Relaxed surfaces of TbZnAl (P63/mmc)

Miller indices refer to the conventional cell with roughly a = 4.5 Å, c = 7.1 Å. A slab's termination, or an adsorbate's site, needn't be the most stable one. Unless it was free, the lattice is the bulk crystal's, which may come from another functional.

A (10-12) slab (10 Al, 10 Tb and 10 Zn atoms), relaxed in r2SCAN with the first 6 atoms held:
30
Lattice="4.4406 0 0 0 10.5959 0 0 0 26.8423" pbc="T T F"
Al 0 0.038 12.98
Zn 2.22 5.336 12.98
Tb 2.22 2.221 13.421
Tb 0 7.519 13.421
Al 0 4.405 13.862
Zn 2.22 9.703 13.862
Al 0 5.918 8.039
Tb 0 2.669 8.073
Tb 2.22 7.982 8.066
Zn 2.22 0.661 8.161
Al 0 10.162 8.717
Zn 2.22 4.898 8.781
Al 2.22 2.652 10.179
Zn 0 7.935 10.155
Tb 0 4.749 10.892
Tb 2.22 10.064 10.903
Zn 0 1.618 10.957
Al 2.22 6.979 11.034
Al 2.22 8.06 15.808
Zn 0 2.825 15.885
Tb 2.22 4.974 15.94
Tb 0 10.29 15.95
Al 2.22 1.791 16.663
Zn 0 7.104 16.688
Al 0 4.877 18.125
Zn 2.22 10.141 18.062
Zn 2.22 3.781 18.682
Tb 0 1.774 18.77
Tb 2.22 7.057 18.776
Al 0 9.121 18.803

A (0001) slab (4 Al, 4 Tb and 4 Zn atoms), relaxed in r2SCAN with the first 6 atoms held:
12
Lattice="4.4406 0 0 -2.2203 3.8457 0 0 0 28.1342" pbc="T T F"
Zn 2.22 1.282 11.334
Al 0 2.564 11.334
Tb 0 0 13.156
Al 2.22 1.282 14.978
Zn 0 2.564 14.978
Tb 0 0 16.8
Al 2.22 1.282 7.911
Zn 0 2.564 8.029
Tb 0 0 9.502
Zn 2.22 1.282 18.605
Al 0 2.564 18.739
Tb 0 0 20.399

A (10-13) slab (12 Al, 12 Tb and 12 Zn atoms), relaxed in r2SCAN with the first 14 atoms held:
36
Lattice="4.4406 0 0 2.2203 13.6462 0 0 0 27.5321" pbc="T T F"
Al 2.22 5.949 11.627
Tb 2.22 9.09 11.798
Al 2.22 12.23 11.969
Zn 4.441 11.147 12.654
Tb 2.22 0.641 12.825
Zn 2.22 3.782 12.996
Al 4.441 2.698 13.68
Tb 4.441 5.839 13.852
Al 4.441 8.979 14.023
Zn 2.22 7.895 14.707
Tb 2.22 11.036 14.879
Zn 4.441 0.53 15.05
Al 4.441 13.093 15.734
Tb 2.22 2.587 15.906
Tb 4.441 2.143 7.924
Al 4.441 5.314 8.193
Tb 2.22 7.283 8.725
Zn 2.22 4.188 8.777
Zn 2.22 10.52 9.259
Al 4.441 9.323 9.648
Tb 4.441 12.405 9.695
Al 2.22 1.817 9.862
Zn 4.441 0.855 10.769
Tb 4.441 3.862 10.877
Zn 4.441 7.03 10.872
Al 2.22 5.691 16.121
Zn 4.441 4.654 16.892
Tb 4.441 7.804 16.893
Zn 4.441 10.801 16.945
Al 2.22 9.67 17.648
Tb 2.22 12.859 17.922
Al 4.441 2.317 18.055
Zn 2.22 1.092 18.368
Zn 2.22 7.301 18.82
Tb 2.22 4.278 19.025
Al 4.441 6.215 19.461

A (11-24) slab (16 Al, 16 Tb and 16 Zn atoms), relaxed in r2SCAN with the first 24 atoms held:
48
Lattice="7.6913 0 0 0 11.4888 0 0 0 25.2394" pbc="T T F"
Tb 0 2.312 10.507
Zn 1.282 5.184 10.507
Al 6.409 5.184 10.507
Tb 0 8.056 10.507
Al 1.282 10.928 10.507
Zn 6.409 10.928 10.507
Tb 3.846 0.595 11.915
Al 2.564 3.468 11.915
Zn 5.128 3.468 11.915
Tb 3.846 6.34 11.915
Zn 2.564 9.212 11.915
Al 5.128 9.212 11.915
Zn 1.282 1.751 13.324
Al 6.409 1.751 13.324
Tb 0 4.623 13.324
Al 1.282 7.496 13.324
Zn 6.409 7.496 13.324
Tb 0 10.368 13.324
Al 2.564 0.035 14.732
Zn 5.128 0.035 14.732
Tb 3.846 2.907 14.732
Zn 2.564 5.779 14.732
Al 5.128 5.779 14.732
Tb 3.846 8.651 14.732
Tb 7.681 0.194 7.793
Tb 0.01 5.939 7.793
Al 1.299 3.208 7.88
Al 6.393 8.952 7.88
Zn 6.469 3.237 8.075
Zn 1.222 8.981 8.075
Tb 3.849 4.156 9.071
Tb 3.842 9.9 9.071
Al 5.106 1.322 9.192
Zn 2.56 1.372 9.247
Al 2.586 7.067 9.192
Zn 5.131 7.116 9.247
Zn 6.406 3.847 15.992
Al 1.26 3.896 16.048
Zn 1.286 9.591 15.992
Al 6.431 9.641 16.048
Tb 0.004 1.063 16.168
Tb 7.688 6.807 16.168
Zn 2.623 1.982 17.164
Zn 5.068 7.726 17.164
Al 5.144 2.011 17.36
Tb 3.836 5.024 17.447
Al 2.547 7.755 17.36
Tb 3.856 10.769 17.447
